Relaxed structures: amorphous Ge20Si20S60

A learned potential made each cell by melting and quenching, and set its density. DFT then relaxed only the atoms.

A cell of the glass (16 Ge, 48 S and 16 Si atoms), relaxed in r2SCAN-D3:
80
Lattice="13.1785 0 0 0 13.1785 0 0 0 13.1785" pbc="T T T"
S 9.58 5.99 0.005
Si 3.386 3.909 0.192
Ge 2.917 0.852 0.425
Ge 8.798 3.832 0.566
S 8.694 9.285 0.646
Si 11.366 6.72 0.934
S 5.156 4.811 0.956
S 12.606 4.989 1.436
S 2.09 2.77 1.453
S 0.716 9.089 1.566
S 4.353 0.087 1.955
Ge 10.697 3.722 2.203
S 0.918 12.627 2.357
S 6.35 7.334 2.504
Si 9.711 9.235 2.465
S 10.883 11.107 2.508
S 10.803 1.5 2.687
Si 4.81 5.893 2.764
Ge 13.033 10.684 2.778
S 2.81 6.626 2.936
S 10.855 7.477 2.902
Si 2.915 12.254 3.17
S 3.455 10.248 3.411
S 7.51 2.53 3.59
S 8.354 9.572 4.075
Si 9.559 2.336 4.248
S 10.522 4.228 4.395
Si 7.151 7.846 4.438
S 4.873 4.696 4.534
S 6.529 12.495 4.611
Si 2.905 5.495 4.733
S 1.358 4.051 4.976
S 0.344 9.995 4.974
Si 7.189 1.215 5.241
S 2.75 12.971 5.169
S 8.095 6.301 5.468
Ge 2.817 10.578 5.631
S 5.574 8.476 5.756
S 9.209 1.273 6.032
S 10.413 11.196 6.079
Ge 5.103 12.697 6.417
S 2.598 6.612 6.539
Si 12.424 10.915 6.587
S 5.757 1.73 6.71
Si 1.151 5.076 6.832
Ge 6.341 6.433 7.001
S 12.392 5.803 7.306
S 0.163 12.621 7.529
Ge 5.968 9.663 8.086
Si 9.615 10.764 8.082
S 7.549 11.534 8.061
S 12.604 9.593 8.296
Ge 9.822 8.304 8.379
S 1.458 3.804 8.538
S 7.417 7.969 8.636
S 11.229 2.8 8.891
Si 12.621 4.384 8.887
Si 12.516 11.55 9.2
S 2.918 9.854 9.524
S 10.491 12.134 9.532
S 8.611 5.132 9.923
S 4.601 12.855 10.222
Ge 7.089 12.22 10.457
Ge 10.301 3.951 10.602
S 12.19 5.315 10.802
S 10.138 8.388 10.758
Si 4.215 10.844 10.911
Ge 2.876 1.18 11.031
S 6.181 10.136 11.106
S 0.323 11.789 11.066
Si 1.606 10.042 11.201
Ge 8.248 7.046 11.372
S 0.585 8.237 11.435
S 2.176 5.174 12.225
S 4.507 2.385 12.274
S 10.191 2.561 12.268
Ge 10.321 10.265 12.39
Ge 0.288 3.79 12.527
S 3.052 10.63 12.678
Ge 12.294 8.726 13.12

A cell of the glass (16 Ge, 48 S and 16 Si atoms), relaxed in r2SCAN-D3:
80
Lattice="13.1785 0 0 0 13.1785 0 0 0 13.1785" pbc="T T T"
S 7.904 3.661 0.139
S 10.759 1.611 0.28
S 12.987 4.369 0.264
S 6.229 9.357 0.608
Si 4.36 8.366 0.895
Si 11.329 7.658 1.079
S 4.456 6.298 1.348
Ge 9.123 5.059 1.44
Si 3.418 11.563 1.485
S 1.501 12.443 1.802
Ge 11.478 4.372 1.93
S 10.099 9.147 2.063
S 3.161 9.538 2.196
S 4.996 12.638 2.415
S 12.228 6.435 2.626
S 10.842 12.107 2.916
Ge 7.789 6.574 3.041
S 1.335 2.508 3.149
Ge 6.834 2.441 3.216
S 0.222 9.563 3.366
Si 11.393 10.118 3.446
Si 4.588 6.102 3.465
Ge 12.328 2.678 3.573
Ge 1.682 0.382 3.752
S 6.259 4.825 3.888
S 2.669 5.647 4.296
Ge 11.487 0.479 4.418
S 8.801 3.065 4.389
Ge 4.099 13.127 4.407
S 7.797 12.971 4.614
S 5.052 7.783 4.682
S 9.323 6.354 4.806
Ge 12.967 7.809 4.859
S 7.852 9.687 4.885
S 5.069 2.056 5.002
S 0.246 12.976 5.37
Ge 9.314 1.238 5.538
S 11.926 3.837 5.511
S 11.113 9.385 5.52
Si 9.214 8.254 5.617
Si 3.416 6.979 5.804
Ge 6.012 0.146 5.904
S 2.113 8.534 6.384
S 2.268 3.038 6.578
Si 0.252 3.623 6.952
Si 7.511 9.849 7.004
S 5.414 9.646 7.201
S 4.197 5.895 7.517
S 0.626 5.633 7.62
S 9.552 1.443 7.713
S 8.711 8.222 7.687
Si 2.505 4.682 7.934
S 8.252 11.55 8.013
Ge 6.582 13.081 8.289
S 2.845 10.89 8.544
S 12.728 2.431 8.567
S 12.806 12.125 8.571
Ge 2.282 8.44 8.798
Ge 5.125 11.147 8.839
Ge 7.663 2.181 9.005
S 13.088 8.704 9.087
S 2.653 0.75 9.433
Si 1.463 12.189 9.633
Si 1.26 2.34 9.83
S 2.587 4.035 9.979
Si 12.514 10.561 10.016
S 6.289 10.26 10.56
S 10.639 10.116 10.727
S 10.628 3.691 10.943
S 8.267 1.078 11.021
Ge 11.503 7.841 10.976
S 0.867 11.209 11.404
S 0.495 1.642 11.668
Si 9.292 2.522 12.147
S 3.598 8.432 12.078
Si 4.998 10.046 12.177
Si 12.046 2.876 12.306
S 3.973 11.874 12.606
S 12.797 8.32 12.931
S 9.81 6.662 13.134

A cell of the glass (16 Ge, 48 S and 16 Si atoms), relaxed in r2SCAN-D3:
80
Lattice="13.1785 0 0 0 13.1785 0 0 0 13.1785" pbc="T T T"
Ge 2.842 8.881 0.073
S 2.436 3.718 0.411
S 7.156 4.405 0.423
S 2.618 0.414 0.634
S 1.637 7.001 0.62
Ge 5.867 2.383 0.872
S 1.353 10.301 0.986
S 7.075 8.044 1.237
S 9.684 11.096 1.358
Ge 9.027 3.467 1.62
Si 2.713 11.75 1.716
Ge 5.999 5.957 1.893
S 4.731 11.12 1.907
S 12.408 0.107 2.018
S 7.68 1.382 2.296
S 10.421 7.36 2.329
Si 11.041 11.805 2.742
Si 8.395 7.622 2.846
S 4.921 3.038 2.993
Ge 2.869 5.596 3.052
Ge 8.115 11.249 3.128
S 1.259 2.338 3.546
S 0.31 5.74 3.586
Si 0.49 0.299 3.733
S 7.492 5.913 3.708
S 2.234 12.245 3.747
S 3.291 7.801 3.755
S 12.209 10.316 3.765
Si 6.368 1.848 3.928
Ge 12.408 3.61 4.018
S 9.815 12.605 4.316
Ge 10.91 8.253 4.42
S 8.621 9.144 4.407
S 5.529 0.056 4.767
Ge 5.517 8.456 4.873
Ge 1.984 9.039 5.312
S 2.99 4.826 5.522
Si 1.006 5.651 5.618
S 12.821 0.204 5.654
S 7.292 2.594 5.72
Ge 11.401 11.464 5.808
Ge 1.965 2.666 5.898
S 13.072 3.982 6.401
Si 6.564 0.736 6.501
S 6.163 6.903 6.505
S 0.772 7.448 6.61
S 4.115 9.513 6.677
S 8.075 12.465 7.011
Si 4.845 7.834 7.799
S 5.5 0.791 8.31
S 3.369 6.484 8.562
S 9.417 9.473 8.707
Ge 6.402 11.804 8.719
Ge 9.042 0.753 8.85
S 11.045 12.705 8.951
S 5.609 8.531 9.713
Ge 2.717 10.844 9.737
Si 9.898 11.217 9.884
S 12.01 7.242 10.068
S 10.626 3.981 10.166
Si 3.905 7.446 10.351
Si 10.313 8.497 10.393
S 8.153 12.354 10.486
S 2.937 1.782 10.748
S 1.326 4.905 10.79
S 1.062 12.009 10.902
S 2.24 8.687 10.961
Si 10.796 5.857 11.151
S 9.047 7.066 11.342
S 4.339 11.794 11.288
S 10.857 10.233 11.502
Si 2.663 13.063 11.747
Si 1.516 3.011 11.76
S 4.439 6.139 11.943
S 12.89 1.935 12.027
Si 11.181 3.252 12.114
Si 2.451 5.533 12.509
S 9.73 2.043 13.01
S 11.491 5.147 13.061
Ge 5.244 9.963 13.173

A cell of the glass (16 Ge, 48 S and 16 Si atoms), relaxed in r2SCAN-D3:
80
Lattice="13.1785 0 0 0 13.1785 0 0 0 13.1785" pbc="T T T"
S 11.653 4.196 0.198
S 0.065 9.31 0.15
S 6.741 12.828 0.585
Ge 10.869 9.409 0.801
Si 1.106 11.029 0.808
Ge 5.049 1.355 0.919
S 2.893 7.334 0.869
Ge 9.157 6.294 1.102
S 3.149 10.841 1.23
S 7.78 8.183 1.468
S 1.848 1.699 1.621
Ge 0.749 7.368 1.807
S 5.536 5.495 2.056
S 11.515 1.45 2.155
Si 11.84 3.586 2.195
Si 3.199 8.879 2.236
S 13.131 11.792 2.563
Si 0.25 0.79 2.7
Si 6.361 7.352 2.775
S 0.381 4.261 3.309
S 5.066 9 3.262
S 10.338 4.322 3.538
S 1.574 8.722 3.568
Si 6.047 4.843 4.034
S 7.119 3.003 4.172
S 4.454 0.702 4.363
Si 12.024 4.999 4.627
S 0.827 0.96 4.698
S 7.104 6.588 4.651
Ge 0.483 11.885 4.924
S 11.993 7.105 4.989
S 4.333 4.289 5.175
Si 5.358 2.406 5.253
S 11.468 11.65 5.443
Ge 4.463 13.114 6.488
S 12.163 4.327 6.64
S 5.39 11.138 6.608
Si 12.156 6.428 7.009
Ge 1.89 11.08 6.963
S 5.625 1.706 7.257
Ge 3.865 9.45 7.273
S 2.462 0.028 7.448
Si 11.842 12.098 7.484
S 12.451 0.961 7.798
S 0.867 7.082 7.913
S 9.151 2.357 8.096
S 2.372 3.875 8.316
S 10.757 7.224 8.332
S 0.082 10.733 8.292
S 10.034 12.103 8.595
Si 10.61 0.976 8.818
S 6.612 8.833 8.982
Si 1.6 5.508 9.32
S 3.399 10.135 9.556
Ge 4.94 5.641 9.776
Ge 12.497 7.677 9.845
Ge 3.186 2.261 9.935
Si 5.417 10.24 9.991
S 6.213 12.244 10.038
Si 9.077 2.849 10.159
S 12.919 5.201 10.398
S 8.89 4.896 10.463
S 2.891 6.623 10.506
S 10.827 1.767 10.804
S 7.494 1.724 11.114
Ge 7.586 8.291 11.069
S 4.419 3.834 11.318
S 1.108 2.356 11.367
S 6.019 6.611 11.736
Si 6.977 11.688 11.939
S 9.086 11.623 11.981
S 5.888 9.828 12.128
S 3.819 0.422 12.32
Ge 7.66 5.153 12.431
Ge 6.215 3.08 12.5
S 0.538 12.459 12.515
Ge 0.685 4.561 12.567
Si 1.845 0.951 12.796
Ge 8.895 0.596 12.943
S 10.636 7.526 12.87

A cell of the glass (16 Ge, 48 S and 16 Si atoms), relaxed in r2SCAN-D3:
80
Lattice="13.1785 0 0 0 13.1785 0 0 0 13.1785" pbc="T T T"
S 8.261 12.177 0.042
S 6.122 1.561 0.104
Ge 5.869 12.345 0.143
Si 8.252 1.068 0.16
S 2.799 6.35 0.251
Si 1.368 0.327 0.783
Ge 10.286 3.267 0.785
S 8.962 5.373 0.78
S 3.663 9.791 0.929
Ge 11.528 7.474 0.961
S 12.7 5.507 1.327
S 0.377 8.958 1.731
S 1.262 2.222 1.753
Ge 2.662 7.897 1.908
S 8.823 1.8 2.13
S 5.983 4.344 2.121
S 6.857 9.508 2.111
Ge 6.129 7.29 2.286
S 1.495 12.262 2.528
S 5.187 12.426 2.483
Ge 6.436 2.063 2.585
Si 4.942 10.372 2.636
Ge 7.92 5.565 2.949
S 11.13 10.912 3.274
S 10.887 7.588 3.372
Si 1.009 0.939 3.465
Si 12.346 9.194 3.503
S 12.05 1.081 3.765
S 10.806 4.161 3.848
Ge 4.066 7.307 3.929
S 4.23 9.574 4.437
Ge 12.269 5.873 4.455
Si 11.462 12.492 4.72
S 2.077 1.52 5.155
S 0.212 8.863 5.314
S 9.496 13.017 5.411
S 8.013 3.582 5.641
Ge 3.343 12.722 5.575
Si 10.07 4.035 5.798
S 5.369 0.732 5.853
S 12.792 12.047 6.306
S 10.039 9.69 6.535
S 10.651 5.984 6.64
Si 12.215 10.032 6.705
Si 9.245 11.699 7.069
S 11.136 2.82 7.202
S 5.809 7.267 7.328
S 7.203 11.191 7.322
S 5.165 3.69 7.424
Si 7.239 3.247 7.64
Ge 6.255 0.037 7.72
Si 11.646 4.684 8.08
S 0.517 5.186 8.33
S 2.516 8.352 8.255
Ge 2.992 12.556 8.252
Si 5.811 5.449 8.442
S 7.871 1.414 8.469
S 12.635 9.393 8.618
Si 4.46 7.831 8.898
S 10.227 12.098 8.865
S 7.787 4.822 8.98
Ge 10.312 9.731 9.113
Ge 2.934 10.301 9.345
S 4.858 13.153 9.431
S 1.272 0.283 9.452
S 5.039 9.586 9.939
S 4.529 6.01 10.035
S 10.976 4.872 10.079
Si 13.045 5.321 10.366
S 1.703 10.409 11.224
Si 1.454 12.522 11.34
S 0.064 7.166 11.414
S 0.947 4.037 11.667
S 9.379 2.209 12.019
S 2.974 0.254 12.578
S 12.966 12.931 12.629
Si 0.859 5.793 12.887
Ge 5.861 9.395 12.909
Ge 6.837 4.689 13.054
S 5.941 6.996 13.17

A cell of the glass (16 Ge, 48 S and 16 Si atoms), relaxed in r2SCAN-D3:
80
Lattice="13.1785 0 0 0 13.1785 0 0 0 13.1785" pbc="T T T"
S 7.317 11.479 0.091
S 9.678 0.578 0.196
Ge 12.957 4.519 0.533
Ge 9.271 2.942 0.72
Si 5.135 6.538 0.707
S 2.986 2.938 0.78
Ge 10.608 10.593 0.832
S 13.103 7.095 0.94
S 6.201 8.318 0.962
S 12.853 10.837 1.259
S 9.982 8.455 1.379
S 11.542 2.855 1.835
Ge 8.84 12.152 1.83
Ge 2.023 7.3 2.029
Ge 2.78 4.805 2.139
Si 11.636 7.719 2.417
S 4.997 5.383 2.458
Si 2.744 1.931 2.604
S 1.288 0.372 2.743
S 8.38 2.806 2.889
S 4.457 0.772 3.252
S 10.952 6.053 3.55
Si 10.314 2.582 3.613
S 6.353 10.643 3.562
S 2.236 3.53 3.937
S 12.541 8.804 4.044
Si 2.819 12.84 4.044
S 2.829 10.725 4.069
S 10.806 0.45 4.17
Ge 6.358 6.985 4.836
Si 4.725 10.043 4.817
Si 11.972 7.044 5.137
S 4.248 8.03 5.057
Si 7.098 11.586 5.328
S 7.373 0.512 5.365
S 10.773 3.523 5.401
S 5.554 4.919 5.716
S 9.079 10.972 5.787
Si 9.39 13.103 5.8
S 2.239 0.427 5.973
S 0.483 6.064 6.014
Ge 11.995 1.621 6.136
Ge 3.925 2.323 6.291
S 5.488 10.947 6.633
S 10.802 7.244 6.917
S 7.14 7.377 7.316
S 10.304 0.634 7.509
S 2.404 3.672 7.501
Si 6.594 5.279 7.489
Si 12.401 6.086 7.738
S 7.909 3.708 7.789
Ge 3.077 12.463 7.917
S 4.836 0.864 8.18
Ge 5.016 7.875 8.391
S 11.833 4.149 8.521
S 1.249 0.635 9.109
S 5.168 5.488 9.185
Ge 2.336 2.715 9.437
S 0.074 6.854 9.536
Ge 8.792 3.781 9.974
Ge 4.417 1.75 10.245
Si 12.749 4.904 10.308
S 7.647 0.383 10.382
S 8.536 6.094 10.359
S 5.992 8.367 10.651
Si 6.524 6.297 10.759
Ge 6.737 2.449 10.943
S 1.298 3.866 11.04
S 1.253 10.84 11.111
Si 1.64 12.933 11.067
S 3.683 0.047 11.569
S 10.954 10.806 11.751
S 11.433 4.847 11.965
S 0.092 0.428 12.341
Si 12.83 11.484 12.414
Si 7.743 0.181 12.47
S 6.001 5.172 12.491
Ge 4.673 9.269 12.678
S 3.235 7.189 13.048
S 6.554 1.841 13.141
